Relaxed structures from a DFT study of interstitial Ar in GeSi3 (P-4m2)

They can include metastable forms and reference structures, such as a clean host or a free molecule. Learned potentials proposed many of the starting structures, and made any amorphous part.

A periodic cell (ArGe12Si36), relaxed in r2SCAN:
49
Lattice="-3.8855 -7.7711 -5.4926 3.8855 -7.7711 5.4926 -7.7711 3.8855 5.4926" pbc="T T T"
Si -5.932 -5.838 -2.677
Si -1.943 -5.821 -2.665
Si -1.978 -11.646 -1.434
Si -5.837 -7.79 -1.379
Si -1.935 -7.776 -1.381
Si -5.809 -3.879 -1.392
Si -1.918 -3.868 -1.38
Ge -0.078 -11.595 -0.005
Ge -7.765 -7.777 0.029
Ge -3.882 -7.765 0.007
Ge 0.004 -7.77 0.019
Ge -7.724 -3.929 0.014
Ge -3.859 -3.863 0
Ge -0.067 -0.066 -0.001
Si -3.884 -9.719 1.38
Si -0.034 -9.698 1.416
Si -7.76 -5.841 1.406
Si -3.853 -5.807 1.377
Si 0.015 -5.826 1.396
Si 0 -1.965 1.415
Si -3.85 -1.94 1.412
Si -0.142 -13.605 1.494
Si -7.636 -1.929 1.506
Si -5.842 -9.72 2.664
Si 1.928 -9.736 2.728
Si -9.709 -5.81 2.741
Si -1.923 -5.815 2.735
Si -5.804 -5.725 2.682
Si -1.967 -9.704 2.767
Si 1.942 -5.839 2.753
Si -1.926 -1.951 2.767
Si -5.726 -1.939 2.828
Si -5.833 -11.793 3.988
Si -5.832 -7.636 3.978
Si 1.921 -7.806 4.06
Si -1.916 -7.746 4.075
Si -5.82 -3.882 4.115
Si -1.952 -3.892 4.092
Si -5.804 0 4.114
Ar -5.835 -9.703 5.474
Ge 0.014 -7.79 5.48
Ge -3.83 -7.71 5.48
Ge -3.884 -3.897 5.502
Ge -0.01 -3.891 5.486
Ge -7.747 0 5.506
Si -3.902 -5.818 6.889
Si -0.016 -5.849 6.862
Si -3.91 -1.956 6.874
Si -1.955 -5.927 8.174

A periodic cell (ArGe12Si36), relaxed in r2SCAN:
49
Lattice="-3.8855 -7.7711 -5.4926 3.8855 -7.7711 5.4926 -7.7711 3.8855 5.4926" pbc="T T T"
Si -1.931 -5.87 -2.724
Si -5.854 -5.817 -2.727
Si -2.03 -9.86 -2.533
Si -5.712 -3.795 -1.5
Si -5.827 -7.752 -1.392
Si -1.921 -7.812 -1.385
Si -1.925 -3.923 -1.385
Si -2.004 -11.793 -1.271
Ge -3.872 -7.747 -0.007
Ge -11.609 -3.868 0.016
Ge -3.869 -3.88 0.032
Ge 0.007 -3.907 0.043
Ge -0.011 -11.688 0.06
Ar -8.38 -5.062 0.565
Si -3.891 -9.694 1.375
Si 0.054 -9.701 1.376
Si -3.914 -5.83 1.421
Si 0.007 -5.85 1.425
Si 0.049 -1.962 1.43
Si -3.862 -1.93 1.408
Si 0 -13.613 1.458
Si -7.729 -1.8 1.461
Si -7.77 -7.044 2.305
Si -5.91 -9.552 2.584
Si -1.894 -9.624 2.672
Si -1.947 -5.803 2.745
Si -1.91 -1.911 2.741
Si 1.947 -5.887 2.775
Si -5.831 -5.809 2.778
Si -5.776 -1.901 2.771
Si -5.904 -11.431 3.893
Si 1.962 -7.811 4.111
Si -5.881 -7.748 4.08
Si -1.93 -7.734 4.091
Si -5.831 -3.868 4.061
Si -1.925 -3.871 4.078
Si -5.834 0.029 4.132
Ge -3.838 -10.788 4.952
Ge -3.882 -3.964 5.439
Ge 0.005 -7.767 5.511
Ge -3.889 -7.714 5.488
Ge -7.74 -3.875 5.489
Ge -3.881 -0.157 5.494
Ge -0.059 -3.933 5.578
Si -3.959 -2.059 6.824
Si -0.041 -5.854 6.95
Si -3.872 -5.819 6.911
Si -5.805 -5.86 8.263
Si -1.948 -5.788 8.294

A periodic cell (ArGe24Si72), relaxed in r2SCAN:
97
Lattice="7.7711 0 -10.9852 3.8855 11.6566 -5.4926 7.7711 3.8855 10.9852" pbc="T T T"
Si 9.712 7.804 -12.393
Si 9.693 11.65 -12.371
Si 13.591 11.644 -12.363
Ge 11.656 7.79 -10.995
Ge 11.641 11.658 -10.979
Si 7.746 5.862 -9.576
Si 11.663 5.868 -9.573
Si 7.776 9.698 -9.608
Si 11.651 9.718 -9.589
Si 15.528 13.595 -9.596
Si 7.617 1.945 -9.487
Si 9.713 9.7 -8.255
Si 9.707 1.945 -8.152
Si 9.704 5.821 -8.247
Si 13.593 9.72 -8.249
Si 5.822 11.513 -7.002
Si 5.808 3.894 -6.875
Si 9.707 3.9 -6.864
Si 5.826 7.743 -6.901
Si 9.711 7.763 -6.908
Si 13.592 7.786 -6.899
Si 9.741 11.639 -6.919
Si 13.594 11.669 -6.919
Ge 7.756 3.887 -5.483
Ge 11.659 3.896 -5.482
Ge 7.773 7.752 -5.506
Ge 11.649 7.769 -5.499
Ge 7.838 11.585 -5.497
Ge 11.666 11.662 -5.505
Ge 15.527 11.671 -5.52
Ge 19.351 15.474 -5.498
Si 3.892 1.945 -4.128
Si 7.75 1.944 -4.09
Si 3.892 5.845 -4.113
Si 7.768 5.828 -4.094
Si 11.665 5.835 -4.081
Si 3.867 9.681 -4.086
Si 7.781 9.674 -4.088
Si 11.645 9.718 -4.109
Si 15.517 9.738 -4.12
Si 11.693 13.601 -4.098
Si 15.552 13.598 -4.098
Si 9.699 1.953 -2.762
Si 5.829 5.847 -2.761
Si 9.712 5.83 -2.752
Si 5.824 9.723 -2.759
Si 13.58 9.731 -2.768
Si 17.476 9.826 -2.826
Si 13.62 13.601 -2.753
Si 5.811 1.948 -2.744
Si 13.606 5.836 -2.739
Si 9.714 9.697 -2.748
Si 9.817 13.596 -2.681
Si 17.48 13.616 -2.743
Si 1.936 4.038 -1.508
Si 5.852 3.909 -1.421
Si 9.709 3.889 -1.411
Si 13.561 3.869 -1.423
Si 5.82 7.783 -1.415
Si 9.7 7.764 -1.401
Si 13.554 7.798 -1.42
Si 9.719 11.628 -1.395
Si 13.591 11.659 -1.411
Ar 1.938 1.948 -0.004
Ge 7.776 3.889 -0.005
Ge 11.639 3.884 -0.004
Ge 3.95 3.962 0
Ge 7.755 7.773 -0.006
Ge 11.632 7.769 0.003
Ge 15.462 7.846 -0.006
Ge 7.77 11.647 0.002
Ge 11.65 11.63 -0.004
Ge 15.542 11.659 -0.023
Ge 15.527 15.53 -0.002
Si 7.746 5.831 1.397
Si 11.608 5.825 1.398
Si 7.769 9.708 1.403
Si 11.654 9.703 1.41
Si 11.631 13.58 1.373
Si 4.026 1.941 1.5
Si 9.679 5.829 2.741
Si 9.709 9.712 2.744
Si 13.591 13.495 2.668
Si 9.696 13.589 2.726
Si 5.822 5.841 2.757
Si 13.483 5.83 2.813
Si 13.589 9.699 2.757
Si 5.836 3.9 4.105
Si 9.705 3.886 4.082
Si 9.704 7.772 4.083
Si 9.707 11.656 4.079
Ge 7.771 3.89 5.495
Ge 7.76 7.788 5.479
Ge 11.64 7.787 5.491
Ge 11.657 11.654 5.47
Si 7.759 5.841 6.869
Si 9.714 5.836 8.149

A periodic cell (ArGe12Si36), relaxed in r2SCAN:
49
Lattice="-3.8855 -7.7711 -5.4926 3.8855 -7.7711 5.4926 -7.7711 3.8855 5.4926" pbc="T T T"
Ar -3.897 -7.767 -2.756
Si -5.899 -5.771 -2.753
Si -1.932 -11.667 -1.418
Si -5.86 -3.872 -1.393
Si -1.961 -3.882 -1.428
Si -5.977 -7.773 -1.306
Si -1.802 -7.758 -1.3
Ge -3.871 -11.633 -0.01
Ge -7.796 -3.879 0.021
Ge -3.894 -3.911 -0.023
Ge -3.883 -7.759 0.099
Si -0.009 -13.468 1.281
Si -0.007 -2.084 1.29
Si -3.873 -9.721 1.431
Si 0.002 -9.721 1.423
Si -7.754 -5.822 1.42
Si -3.861 -5.803 1.437
Si 0.018 -5.825 1.423
Si -3.906 -1.983 1.378
Si -7.748 -1.922 1.392
Si -5.821 -9.71 2.749
Si 1.939 -9.73 2.741
Si -5.804 -5.807 2.749
Si -5.817 -1.961 2.733
Si -2.005 -2.002 2.743
Si -9.67 -1.894 2.725
Si -1.937 -9.714 2.768
Si -9.673 -5.865 2.751
Si -1.918 -5.824 2.763
Si 1.942 -5.835 2.765
Si 1.909 -7.788 4.05
Si -5.837 -0.017 4.049
Si -5.821 -11.664 4.057
Si -5.789 -7.753 4.058
Si -1.919 -7.768 4.083
Si -5.793 -3.882 4.098
Si -1.936 -3.901 4.098
Ge -7.747 -7.67 5.414
Ge -7.787 -0.103 5.413
Ge -3.861 -7.763 5.48
Ge 0.006 -7.784 5.506
Ge -3.863 -3.893 5.51
Ge -7.667 -3.885 5.579
Ge -3.994 -0.012 5.571
Si -3.893 -5.838 6.894
Si -0.028 -5.814 6.864
Si -3.894 -1.967 6.923
Si -1.949 -5.834 8.224
Ge -3.904 -3.897 10.881

A periodic cell (ArGe12Si36), relaxed in r2SCAN:
49
Lattice="-3.8855 -7.7711 -5.4926 3.8855 -7.7711 5.4926 -7.7711 3.8855 5.4926" pbc="T T T"
Si -5.836 -5.841 -2.751
Si -1.953 -7.783 -1.453
Si -1.993 -11.629 -1.436
Si -5.838 -7.794 -1.438
Si -5.823 -3.897 -1.425
Si -1.95 -3.891 -1.434
Ge -3.884 -7.769 -0.051
Ge -7.743 -3.912 -0.002
Ge -3.884 -3.898 -0.027
Ge 0.001 -11.509 0.099
Ge -0.003 -0.175 0.105
Si -3.792 -9.721 1.307
Si -0.108 -5.848 1.298
Si -7.786 -5.862 1.377
Si -3.91 -5.84 1.358
Si -3.91 -1.972 1.384
Si -7.778 -1.95 1.366
Si 0.01 -13.608 1.461
Si 0.01 -9.614 1.458
Si -0.026 -2.075 1.457
Si -5.694 -9.727 2.619
Si 1.799 -5.854 2.611
Si -9.727 -5.836 2.726
Si -5.838 -5.824 2.704
Si -1.985 -5.849 2.711
Si -5.851 -1.966 2.722
Si -1.982 -1.983 2.746
Si -9.693 -1.948 2.746
Si -1.937 -9.71 2.752
Si -5.857 -3.906 4.048
Si -5.843 -0.022 4.044
Si -5.762 -11.736 4.066
Ar -7.772 -9.734 4.088
Si -1.961 -7.773 4.075
Si 1.886 -7.843 4.081
Si -5.771 -7.721 4.063
Si -1.972 -3.924 4.061
Ge -7.799 -3.897 5.443
Ge -3.914 -3.932 5.434
Ge -7.787 -0.021 5.445
Ge -3.903 -0.006 5.435
Ge -3.87 -7.756 5.49
Ge -0.032 -7.807 5.481
Ge -0.023 -3.911 5.456
Si -3.895 -1.97 6.759
Si 0.012 -5.852 6.855
Si -3.885 -5.829 6.886
Si -1.924 -5.865 8.201
Si -5.817 -5.849 8.233

A periodic cell (ArGe12Si36), relaxed in HSE06:
49
Lattice="-3.8855 -7.7711 -5.4926 3.8855 -7.7711 5.4926 -7.7711 3.8855 5.4926" pbc="T T T"
Si -5.92 -5.838 -2.683
Si -1.94 -5.821 -2.661
Si -1.979 -11.645 -1.429
Si -5.839 -7.787 -1.378
Si -1.936 -7.777 -1.377
Si -5.807 -3.881 -1.391
Si -1.923 -3.867 -1.376
Ge -0.08 -11.59 -0.003
Ge -7.769 -7.776 0.026
Ge -3.884 -7.764 0.006
Ge 0.004 -7.765 0.016
Ge -7.716 -3.935 0.013
Ge -3.861 -3.868 0.003
Ge -0.07 -0.07 -0.002
Si -3.884 -9.718 1.374
Si -0.031 -9.692 1.412
Si -7.757 -5.843 1.404
Si -3.857 -5.81 1.379
Si 0.015 -5.825 1.397
Si -0.001 -1.967 1.413
Si -3.853 -1.939 1.407
Si -0.134 -13.605 1.487
Si -7.638 -1.932 1.498
Si -5.841 -9.721 2.661
Si 1.93 -9.733 2.729
Si -9.709 -5.811 2.74
Si -1.925 -5.817 2.737
Si -5.806 -5.734 2.69
Si -1.965 -9.706 2.762
Si 1.945 -5.837 2.753
Si -5.732 -1.938 2.821
Si -1.929 -1.949 2.764
Si -5.83 -11.79 3.997
Si -5.83 -7.643 3.987
Si -1.918 -7.751 4.078
Si 1.917 -7.803 4.065
Si -5.82 -3.88 4.112
Si -1.953 -3.891 4.093
Si -5.807 -0.001 4.113
Ar -5.834 -9.706 5.478
Ge 0.01 -7.783 5.483
Ge -3.828 -7.707 5.482
Ge -3.886 -3.897 5.5
Ge -0.012 -3.892 5.485
Ge -7.751 -0.002 5.506
Si -3.898 -5.817 6.888
Si -0.014 -5.845 6.866
Si -3.908 -1.955 6.868
Si -1.954 -5.919 8.18

A periodic cell (ArGe12Si36), relaxed in DD-RSH-CAM:
49
Lattice="-3.8855 -7.7711 -5.4926 3.8855 -7.7711 5.4926 -7.7711 3.8855 5.4926" pbc="T T T"
Si -5.932 -5.838 -2.677
Si -1.943 -5.821 -2.665
Si -1.978 -11.646 -1.434
Si -5.837 -7.79 -1.379
Si -1.935 -7.776 -1.381
Si -5.809 -3.879 -1.392
Si -1.918 -3.868 -1.38
Ge -0.078 -11.595 -0.005
Ge -7.765 -7.777 0.029
Ge -3.882 -7.765 0.007
Ge 0.004 -7.77 0.019
Ge -7.724 -3.929 0.014
Ge -3.859 -3.863 0
Ge -0.067 -0.066 -0.001
Si -3.884 -9.719 1.38
Si -0.034 -9.698 1.416
Si -7.76 -5.841 1.406
Si -3.853 -5.807 1.377
Si 0.015 -5.826 1.396
Si 0 -1.965 1.415
Si -3.85 -1.94 1.412
Si -0.142 -13.605 1.494
Si -7.636 -1.929 1.506
Si -5.842 -9.72 2.664
Si 1.928 -9.736 2.728
Si -9.709 -5.81 2.741
Si -1.923 -5.815 2.735
Si -5.804 -5.725 2.682
Si -1.967 -9.704 2.767
Si 1.942 -5.839 2.753
Si -1.926 -1.951 2.767
Si -5.726 -1.939 2.828
Si -5.833 -11.793 3.988
Si -5.832 -7.636 3.978
Si 1.921 -7.806 4.06
Si -1.916 -7.746 4.075
Si -5.82 -3.882 4.115
Si -1.952 -3.892 4.092
Si -5.804 0 4.114
Ar -5.835 -9.703 5.474
Ge 0.014 -7.79 5.48
Ge -3.83 -7.71 5.48
Ge -3.884 -3.897 5.502
Ge -0.01 -3.891 5.486
Ge -7.747 0 5.506
Si -3.902 -5.818 6.889
Si -0.016 -5.849 6.862
Si -3.91 -1.956 6.874
Si -1.955 -5.927 8.174
